Relaxed structures from a DFT study of the aqueous equilibrium HNO3 ⇌ NO3⁻ + H⁺; ligand, in any protonation state: nitrate

They can include metastable forms and fragments. Learned potentials proposed many of the starting structures.

A dissolved species (1 H, 1 N and 3 O atoms, singlet), relaxed in B3LYP-D4 in a continuum of water:
5
pbc="F F F"
O -0.019 -1.282 -0.237
N -0.334 -0.114 -0.25
O 0.453 0.764 0.444
O -1.273 0.397 -0.808
H 1.174 0.235 0.851

A dissolved species with 12 outer waters (25 H, 1 N and 15 O atoms, singlet), relaxed in B3LYP-D4 in a continuum of water:
41
pbc="F F F"
O 3.423 0.432 -2.578
N 2.918 1.472 -2.975
O 2.384 2.298 -2.084
O 2.857 1.83 -4.135
H 2.461 1.891 -1.099
O -1.032 1.892 -1.986
H -1.941 2.205 -2.108
H -0.749 2.256 -1.113
O 0.598 -1.749 2.54
H -0.245 -1.656 2.031
H 0.567 -1.001 3.182
O 1.536 -1.797 -1.796
H 2.079 -1.239 -2.377
H 1.881 -1.599 -0.892
O -3.138 -2.432 -2.099
H -2.373 -1.815 -1.982
H -3.758 -1.963 -2.678
O 0.291 0.486 4.179
H -0.398 0.839 3.556
H 1.035 1.102 4.107
O -1.669 -1.222 1.081
H -2.485 -1.77 1.013
H -1.403 -1.057 0.141
O 2.413 -1.081 0.716
H 3.27 -1.445 0.984
H 1.759 -1.351 1.429
O -0.119 2.688 0.496
H -0.023 3.639 0.657
H 0.796 2.324 0.511
O -1.007 -0.818 -1.539
H -1.008 0.15 -1.742
H -0.085 -1.142 -1.698
O -3.908 -2.773 0.518
H -4.747 -2.316 0.681
H -3.739 -2.663 -0.452
O 2.407 1.531 0.283
H 2.435 0.543 0.466
H 3.138 1.925 0.785
O -1.603 1.231 2.359
H -1.708 0.363 1.901
H -1.112 1.789 1.714

A dissolved species with 12 outer waters (25 H, 1 N and 15 O atoms, singlet), relaxed in B3LYP-D4 in a continuum of water:
41
pbc="F F F"
O 1.435 4.116 0.245
N 0.385 3.835 -0.31
O -0.378 2.887 0.225
O -0.041 4.352 -1.325
H 0.091 2.475 1.127
O 2.608 0.611 0.588
H 2.143 1.176 1.234
H 2.052 -0.201 0.574
O -0.991 -0.256 2.485
H -1.853 0.015 2.05
H -1.223 -0.614 3.355
O 0.705 -1.407 0.631
H 0.565 -2.356 0.384
H 0.06 -1.171 1.334
O -2.761 0.257 -1.461
H -3.209 -0.499 -1.87
H -1.793 0.082 -1.59
O 0.592 1.85 2.232
H 0.58 2.429 3.011
H 0.002 1.064 2.437
O -0.113 -0.287 -1.722
H 0.165 -0.645 -0.84
H 0.551 0.417 -1.915
O 0.339 -3.91 -0.385
H 0.224 -3.599 -1.312
H 1.19 -4.404 -0.377
O -3.205 0.552 1.238
H -3.068 0.398 0.271
H -3.223 1.532 1.324
O 2.772 -5.281 -0.232
H 3.509 -4.736 -0.551
H 2.818 -6.087 -0.771
O -3.067 3.351 1.267
H -2.987 3.765 2.14
H -2.169 3.391 0.889
O 1.89 1.612 -1.871
H 2.599 1.431 -2.506
H 2.239 1.301 -0.998
O -0.076 -2.763 -2.907
H 0.684 -2.857 -3.501
H -0.044 -1.824 -2.596

A dissolved species (1 N and 3 O atoms, charge -1, singlet), relaxed in B3LYP-D4 in a continuum of water:
4
pbc="F F F"
O -0.53 0.682 0.908
N 0 0 0
O -0.095 -1.249 0.018
O 0.625 0.567 -0.926

A dissolved species with 12 outer waters (24 H, 1 N and 15 O atoms, charge -1, singlet), relaxed in B3LYP-D4 in a continuum of water:
40
pbc="F F F"
O 0.866 0.591 2.824
N 1.344 -0.24 2.028
O 0.91 -1.417 2.027
O 2.255 0.095 1.239
O -2.017 0.733 0.228
H -1.468 0.331 -0.494
H -2.009 0.067 0.958
O 1.114 3.298 2.199
H 1.892 3.454 1.642
H 1.154 2.342 2.422
O 1.738 1.275 -1.413
H 1.872 1.153 -0.457
H 1.296 2.154 -1.512
O -1.13 3.323 0.541
H -0.369 3.32 1.166
H -1.434 2.384 0.498
O -1.978 -1.25 2.164
H -2.224 -2.013 1.59
H -1.014 -1.353 2.288
O -2.411 -3.368 0.389
H -3.012 -3.115 -0.328
H -1.504 -3.238 0.02
O -0.469 -0.381 -1.735
H -0.232 -1.237 -1.307
H 0.348 0.169 -1.671
O 0.136 -2.714 -0.366
H 0.891 -3.172 -0.809
H 0.514 -2.307 0.44
O 2.404 -3.713 -1.547
H 2.327 -3.81 -2.508
H 2.837 -2.833 -1.41
O 3.432 -1.239 -0.976
H 3.016 -0.954 -0.135
H 3.116 -0.575 -1.611
O 0.327 3.605 -1.736
H 0.832 4.427 -1.645
H -0.245 3.563 -0.923
O -4.568 1.225 -0.654
H -3.651 1.009 -0.35
H -4.885 0.412 -1.074

A dissolved species with 12 outer waters (24 H, 1 N and 15 O atoms, charge -1, singlet), relaxed in B3LYP-D4 in a continuum of water:
40
pbc="F F F"
O 0.984 1.659 1.392
N 1.625 1.295 0.379
O 1.477 1.904 -0.709
O 2.403 0.325 0.447
O 1.295 -1.31 5.228
H 0.562 -1.551 5.813
H 0.864 -1.094 4.365
O 0.654 -0.971 -3.693
H 0.044 -0.341 -3.25
H 0.184 -1.819 -3.683
O 2.842 -1.148 -1.971
H 2.06 -1.058 -2.566
H 2.689 -0.519 -1.238
O -1.848 2.292 1.218
H -0.874 2.223 1.217
H -2.147 1.373 1.431
O 2.495 -3.391 -0.459
H 2.334 -4.153 -1.035
H 2.644 -2.627 -1.075
O -1.64 -1.34 -0.697
H -1.312 -0.569 -1.228
H -2.218 -1.841 -1.291
O -2.393 2.866 -1.355
H -2.313 2.659 -0.384
H -3.328 3.058 -1.521
O 0.123 -0.702 2.811
H 0.503 0.11 2.419
H 0.279 -1.413 2.135
O 0.03 4.347 -1.19
H 0.547 3.561 -0.927
H -0.868 3.988 -1.337
O 0.213 -2.646 0.925
H -0.393 -2.243 0.264
H 1.022 -2.908 0.425
O -2.473 -0.331 1.77
H -1.638 -0.491 2.265
H -2.291 -0.721 0.886
O -0.743 0.818 -2.112
H -1.436 1.511 -2
H 0.044 1.195 -1.671

A dissolved species with 12 outer waters (24 H, 1 N and 15 O atoms, charge -1, singlet), relaxed in B3LYP-D4 in a continuum of water:
40
pbc="F F F"
O -1.233 1.06 2.815
N -0.6 0.578 1.85
O 0.166 -0.396 2.031
O -0.738 1.065 0.706
O 0.26 4.917 0.947
H -0.149 5.521 0.309
H -0.496 4.542 1.463
O 2.208 -0.997 0.106
H 1.938 -0.679 -0.788
H 1.471 -0.746 0.698
O 1.707 2.324 -2.901
H 0.966 2.738 -3.37
H 1.577 2.565 -1.947
O 1.711 -3.607 -0.765
H 1.938 -2.74 -0.354
H 1.872 -3.451 -1.723
O -1.214 -0.724 -1.505
H -1.177 -1.649 -1.15
H -1.101 -0.153 -0.721
O -1.799 3.822 2.437
H -1.668 2.854 2.535
H -2.644 3.909 1.97
O 1.326 -0.377 -2.459
H 0.374 -0.472 -2.203
H 1.449 0.57 -2.71
O -1.43 -2.75 2.197
H -0.75 -2.053 2.282
H -1.178 -3.432 2.84
O -1.035 -3.294 -0.538
H -0.065 -3.468 -0.616
H -1.193 -3.193 0.426
O 1.428 2.707 -0.228
H 1.039 3.535 0.145
H 0.788 2.017 0.029
O -3.481 -0.954 3.025
H -2.845 -1.651 2.756
H -2.926 -0.159 3.093
O 2.15 -2.793 -3.423
H 1.859 -1.875 -3.196
H 1.495 -3.112 -4.062
